Relaxed surfaces of CaNiO3 (Pnma)

Miller indices refer to the conventional cell with roughly a = 4.8 Å, b = 5.2 Å, c = 8.7 Å. A slab's termination, or an adsorbate's site, needn't be the most stable one. Unless it was free, the lattice is the bulk crystal's, which may come from another functional.

A (012) slab (16 Ca, 16 Ni and 48 O atoms), relaxed in r2SCAN+U:
80
Lattice="4.846 0 0 0 13.5877 0 0 0 27.883" pbc="T T F"
O 4.238 12.188 7.494
O 2.899 12.121 7.631
O 2.063 8.862 7.756
Ca 3.527 4.693 7.914
O 2.074 6.361 7.929
Ni 0.84 7.68 8.243
Ni 3.3 7.702 8.241
O 3.132 2.359 8.479
Ca 1.07 10.791 8.498
O 4.517 8.977 8.728
O 0.665 3.769 8.786
O 4.477 6.514 8.925
Ca 3.586 0.055 9.242
O 0.656 1.4 9.597
Ni 1.895 2.774 9.791
Ni 4.332 2.788 9.835
O 3.08 4.179 10.13
O 4.198 11.334 10.095
Ca 1.182 5.597 10.336
O 1.776 12.667 10.427
O 3.075 1.859 10.877
Ca 3.707 8.912 10.91
O 1.787 10.304 11.041
O 0.695 3.238 11.17
Ni 0.551 11.68 11.434
Ni 2.97 11.685 11.436
O 2.971 6.59 11.627
O 4.21 13.039 11.822
Ca 1.192 0.969 12.029
O 0.572 7.892 12.037
O 4.217 10.696 12.457
Ca 3.66 3.869 12.579
O 0.544 5.516 12.663
O 1.78 12.047 12.796
Ni 1.791 6.888 13.014
Ni 4.21 6.884 13.018
O 2.978 8.241 13.416
O 4.291 1.697 13.498
Ca 1.225 9.809 13.661
O 1.865 3.071 13.899
O 2.981 5.859 13.984
Ca 3.621 12.709 14.222
O 0.555 7.233 14.385
O 1.868 0.69 14.467
Ni 0.636 2.047 14.865
Ni 3.054 2.042 14.869
O 3.066 10.471 15.087
O 4.302 3.414 15.22
Ca 1.186 5.062 15.304
O 0.629 11.822 15.426
O 4.274 1.038 15.846
Ca 3.654 7.961 15.854
O 0.636 9.479 16.061
O 1.875 2.341 16.256
Ni 1.876 10.833 16.447
Ni 4.295 10.838 16.449
O 4.151 5.692 16.713
O 3.059 12.214 16.842
Ca 1.139 0.018 16.973
O 1.77 7.072 17.006
Ca 3.663 3.333 17.547
O 3.07 9.851 17.456
O 1.766 4.751 17.753
O 0.648 11.184 17.788
Ni 0.514 6.143 18.048
Ni 2.951 6.156 18.092
O 4.19 7.53 18.286
Ca 1.26 8.875 18.641
O 0.369 2.416 18.958
O 4.181 5.162 19.097
O 0.329 13.541 19.155
O 1.714 6.572 19.404
Ca 3.776 11.727 19.385
Ni 1.546 1.228 19.642
Ni 4.006 1.25 19.64
O 2.772 2.57 19.954
Ca 1.319 4.238 19.969
O 2.783 0.069 20.127
O 1.947 10.397 20.252
O 0.608 10.33 20.389

A (120) slab (20 Ca, 20 Ni and 60 O atoms), relaxed in r2SCAN+U:
100
Lattice="8.6951 0 0 0 11.0086 0 0 0 27.0706" pbc="T T F"
O 3.15 2.702 7.646
O 2.977 5.646 7.618
Ni 2.023 4.126 7.895
O 5.667 1.237 8.223
O 1.901 2.258 8.259
Ca 4.767 4.465 8.64
O 0.745 5.232 8.664
O 1.445 7.919 8.729
Ca 0.681 10.083 8.663
Ni 6.501 10.691 8.663
O 7.245 9.095 8.75
O 7.929 0.741 9.151
O 7.155 3.505 9.213
Ni 2.22 6.223 9.187
Ca 3.67 1.286 9.588
Ca 8.122 6.935 9.578
Ni 6.536 1.85 9.742
O 2.884 10.091 9.776
O 2.857 4.644 9.885
O 3.611 7.327 9.872
O 5.854 0.119 10.323
O 5.837 5.658 10.334
Ni 2.198 8.389 10.336
O 5.125 2.883 10.383
Ca 0.745 3.508 10.464
Ca 5.055 8.902 10.766
Ni 6.549 4.017 10.882
O 1.472 6.819 10.901
O 0.768 9.518 10.925
O 1.457 1.219 10.961
O 7.301 2.381 11.374
O 7.953 5.09 11.411
O 7.19 7.834 11.507
Ni 2.197 10.566 11.454
Ca 7.964 0.138 11.82
Ca 3.544 5.657 11.837
O 3.598 0.671 12.016
Ni 6.539 6.171 12.016
O 2.917 8.958 11.99
O 2.847 3.362 12.153
Ni 2.171 1.691 12.61
O 5.869 4.514 12.555
O 5.128 7.199 12.635
O 5.796 9.93 12.758
Ca 5.091 2.28 12.911
Ca 0.763 7.742 12.987
O 1.507 0.041 13.118
Ni 6.538 8.301 13.209
O 0.765 2.739 13.27
O 1.436 5.467 13.37
O 7.274 6.634 13.642
O 7.945 9.363 13.742
Ni 2.172 3.8 13.803
O 7.203 1.052 13.894
Ca 7.947 4.359 14.025
Ca 3.619 9.821 14.101
O 2.914 2.172 14.255
O 3.582 4.902 14.378
Ni 6.539 10.411 14.403
O 2.841 7.587 14.458
O 5.863 8.74 14.859
O 5.113 0.422 14.996
O 5.794 3.143 15.023
Ni 2.172 5.931 14.996
Ca 0.746 0.955 15.193
Ca 5.166 6.444 15.175
O 1.52 4.267 15.505
Ni 6.513 1.535 15.558
O 0.757 7.012 15.601
O 1.409 9.721 15.639
O 7.942 2.583 16.087
O 7.239 5.282 16.111
Ni 2.161 8.084 16.13
O 7.253 10.882 16.051
Ca 3.655 3.199 16.247
Ca 7.965 8.593 16.549
O 3.585 9.218 16.63
O 2.856 0.974 16.689
Ni 6.513 3.713 16.676
O 2.874 6.444 16.678
O 5.099 4.775 17.14
O 5.854 7.458 17.127
O 5.826 2.01 17.236
Ni 2.174 10.252 17.27
Ca 0.588 5.166 17.434
Ca 5.04 10.816 17.425
Ni 6.491 5.879 17.825
O 1.556 8.596 17.799
O 0.782 0.352 17.861
Ni 2.21 1.41 18.349
Ca 8.03 2.019 18.349
O 1.465 3.007 18.262
O 7.266 4.182 18.283
O 7.966 6.87 18.348
Ca 3.943 7.636 18.372
O 6.809 9.844 18.753
O 3.043 10.865 18.789
Ni 6.687 7.976 19.118
O 5.733 6.455 19.394
O 5.56 9.399 19.366

A (103) slab (20 Ca, 20 Ni and 60 O atoms), relaxed in r2SCAN+U:
100
Lattice="5.2207 0 0 0 16.9397 0 0 0 28.0315" pbc="T T F"
O 3.915 2.164 7.452
Ca 1.305 1.622 8.03
Ni 3.915 3.91 8.072
O 3.915 5.625 8.317
O 0.055 9.825 8.791
O 2.556 9.825 8.791
Ni 1.305 11.297 8.773
O 0.127 12.594 8.801
O 2.483 12.594 8.801
O 2.649 3.24 9.209
O 5.182 3.24 9.209
Ca 3.915 7.94 9.18
Ni 3.915 1.798 9.31
Ca 1.305 5.113 9.324
O 2.67 0.465 9.358
O 5.161 0.465 9.358
O 1.305 7.396 9.385
Ni 1.305 9.187 9.939
O 3.915 14.887 9.996
Ca 1.305 14.147 10.116
Ca 3.915 11.46 10.168
O 1.305 10.925 10.526
Ni 3.915 16.632 10.548
O 3.915 1.52 11.14
Ni 1.305 7.139 11.235
O 0.076 8.49 11.218
O 2.535 8.49 11.218
O 0.069 5.706 11.258
O 2.541 5.706 11.258
Ca 1.305 0.887 11.591
Ca 3.915 3.74 11.69
Ni 3.915 14.561 11.813
O 2.707 15.981 11.77
O 5.124 15.981 11.77
O 1.305 3.276 11.869
O 2.689 13.178 11.854
O 5.142 13.178 11.854
Ni 1.305 5.05 12.469
O 3.915 10.729 12.479
Ca 3.915 7.384 12.772
Ca 1.305 10.218 12.761
O 1.305 6.8 13.067
Ni 3.915 12.489 13.069
O 0.077 1.578 13.742
O 2.534 1.578 13.742
Ni 1.305 2.975 13.717
O 0.08 4.362 13.698
O 2.531 4.362 13.698
O 3.915 14.256 13.674
Ca 1.305 13.782 13.962
Ca 3.915 16.547 14.069
O 2.69 9.027 14.333
O 5.141 9.027 14.333
Ni 3.915 10.414 14.315
O 2.687 11.811 14.29
O 5.144 11.811 14.29
O 1.305 16.073 14.357
Ni 1.305 0.901 14.963
O 3.915 6.59 14.964
Ca 3.915 3.171 15.271
Ca 1.305 6.006 15.26
O 1.305 2.66 15.552
Ni 3.915 8.339 15.562
O 0.078 0.212 16.178
O 2.532 0.212 16.178
O 3.915 10.114 16.162
Ni 1.305 15.768 16.219
Ca 1.305 9.649 16.342
O 0.096 14.348 16.262
O 2.514 14.348 16.262
Ca 3.915 12.502 16.44
O 2.686 4.899 16.813
O 5.145 4.899 16.813
Ni 3.915 6.251 16.796
O 2.68 7.684 16.774
O 5.151 7.684 16.774
O 1.305 11.869 16.891
O 3.915 2.464 17.506
Ni 1.305 13.697 17.484
Ca 1.305 1.929 17.863
Ca 3.915 16.183 17.916
O 1.305 15.442 18.036
Ni 3.915 4.202 18.092
O 3.915 5.994 18.646
Ca 3.915 8.277 18.708
Ni 1.305 11.592 18.722
O 0.06 12.925 18.673
O 2.551 12.925 18.673
O 0.039 10.149 18.823
O 2.572 10.149 18.823
Ca 1.305 5.45 18.852
O 2.737 0.796 19.231
O 5.094 0.796 19.231
O 2.665 3.564 19.24
O 5.166 3.564 19.24
Ni 3.915 2.093 19.258
O 1.305 7.764 19.715
Ni 1.305 9.479 19.96
Ca 3.915 11.768 20.002
O 1.305 11.226 20.58
